Relaxed crystal structures

Sn(NH2)2F2 (C2/m), relaxed in r2SCAN+rVV10:
{"group": "C2/m", "cell": {"a": 10.676, "b": 3.265, "c": 4.974, "beta": 107.33}, "sites": [["Sn", "2a", 0, 0, 0], ["N", "4i", 0.3891, 0, 0.763], ["H", "4i", 0.294, 0, 0.7697], ["H", "4i", 0.3872, 0, 0.5568], ["F", "4i", 0.1195, 0, 0.7548]]}

NH4F (P63mc), relaxed in r2SCAN+rVV10:
{"group": "P6_3mc", "cell": {"a": 4.42, "c": 7.124}, "sites": [["F", "2b", "1/3", "2/3", 0], ["N", "2b", "1/3", "2/3", 0.3781], ["H", "2b", "1/3", "2/3", 0.2319], ["H", "6c", 0.4617, 0.5383, 0.4264]]}

NHF6 (I-42m), relaxed in r2SCAN+rVV10:
{"group": "I-42m", "cell": {"a": 4.908, "c": 8.597}, "sites": [["N", "2a", 0, 0, 0], ["H", "2b", 0, 0, 0.5], ["F", "4e", 0, 0, 0.3679], ["F", "8i", 0.1566, 0.1566, 0.087]]}

NHF6 (R3m), relaxed in r2SCAN+rVV10:
{"group": "R3m", "cell": {"a": 6.237, "c": 8.659}, "sites": [["N", "3a", 0, 0, 0], ["F", "3a", 0, 0, 0.1546], ["F", "9b", -0.1156, 0.1156, -0.0467], ["F", "3a", 0, 0, 0.4236], ["H", "3a", 0, 0, 0.5501], ["F", "3a", 0, 0, 0.686]]}

SnN2H2 (I-42d), relaxed in r2SCAN+rVV10:
{"group": "I-42d", "cell": {"a": 5.654, "c": 8.596}, "sites": [["Sn", "4a", 0, 0, 0], ["N", "8d", 0.1673, 0.25, 0.125], ["H", "8d", 0.3468, 0.25, 0.125]]}

NHF6 (I-4m2), relaxed in r2SCAN+rVV10:
{"group": "I-4m2", "cell": {"a": 4.781, "c": 10.359}, "sites": [["N", "2a", 0, 0, 0], ["F", "8i", 0.2221, 0, 0.0738], ["H", "2c", 0, 0.5, 0.25], ["F", "4f", 0, 0.5, 0.1404]]}

NH2F7 (Cmm2), relaxed in r2SCAN+rVV10:
{"group": "Cmm2", "cell": {"a": 8.203, "b": 5.68, "c": 4.615}, "sites": [["N", "2a", 0, 0, 0], ["F", "4e", 0, 0.1888, 0.1611], ["F", "4d", 0.1301, 0, 0.8309], ["F", "2b", 0, 0.5, 0.6795], ["F", "4d", 0.2799, 0, 0.3564], ["H", "4d", 0.3725, 0, 0.4988]]}

NH3F (R-3m), relaxed in r2SCAN+rVV10:
{"group": "R-3m", "cell": {"a": 4.397, "c": 14.079}, "sites": [["N", "6c", 0, 0, 0.0512], ["F", "6c", 0, 0, 0.2422], ["H", "18h", -0.1317, 0.1317, 0.0744]]}
